Relaxed point defects in Lu2C3N6 (P6322)

Each is one defect in a periodic cell, named by the atoms that it adds and removes. Nearby atoms may have rearranged, and its site needn't be the most stable one. Unless it was free, the lattice is the bulk crystal's, which may come from another functional.

One interstitial He atom (C18HeLu12N36), relaxed in r2SCAN with the lattice free:
67
Lattice="0 0 9.8132 9.3918 5.4224 0 -9.3918 5.4224 0" pbc="T T T"
N -1.252 1.414 1.131
N -3.683 3.625 1.137
N 2.595 3.625 1.131
N -7.496 5.836 1.137
N 5.027 5.834 1.138
N -1.243 5.851 1.131
N -4.372 6.853 1.138
N 1.887 6.851 1.137
N -0.555 9.048 1.138
Lu -3.101 1.821 2.436
He 0.033 3.63 2.435
Lu -9.359 5.435 2.436
Lu -3.1 5.439 2.436
Lu 3.166 5.439 2.436
Lu -6.225 7.243 2.436
Lu 0.033 7.249 2.436
N 1.319 1.413 3.74
N -2.529 3.625 3.74
N 3.75 3.625 3.734
N -4.961 5.833 3.734
N 7.563 5.836 3.734
N 1.31 5.852 3.74
N -1.821 6.851 3.734
N 4.438 6.853 3.734
N 0.622 9.048 3.734
C 0.988 1.642 4.894
C -2.166 3.797 4.894
C 4.105 3.798 4.891
C -4.988 5.44 4.89
C 7.535 5.442 4.891
C 1.277 5.451 4.894
C -2.149 7.072 4.891
C 4.112 7.074 4.89
C 0.976 9.221 4.89
N 0.631 1.827 6.048
N -1.827 4.014 6.048
N 4.435 4.016 6.047
N -4.965 5.048 6.047
N 1.296 5.049 6.048
N 7.558 5.047 6.047
N -2.502 7.249 6.047
N 3.76 7.25 6.047
N 1.305 9.437 6.047
Lu -6.228 3.63 7.342
Lu 0.033 3.63 7.342
Lu -9.359 5.437 7.342
Lu -3.098 5.437 7.342
Lu 3.164 5.437 7.342
Lu -3.097 9.052 7.342
N -0.566 1.827 8.636
N -4.368 4.015 8.638
N 1.895 4.012 8.636
N -7.492 5.048 8.638
N 5.032 5.049 8.638
N -1.229 5.051 8.636
N -3.695 7.25 8.638
N 2.568 7.249 8.638
N -1.238 9.436 8.638
C -0.923 1.642 9.791
C -4.038 3.798 9.794
C 2.233 3.796 9.791
C -7.469 5.442 9.794
C 5.055 5.441 9.794
C -1.211 5.452 9.791
C -4.046 7.073 9.794
C 2.214 7.072 9.794
C -0.909 9.22 9.794
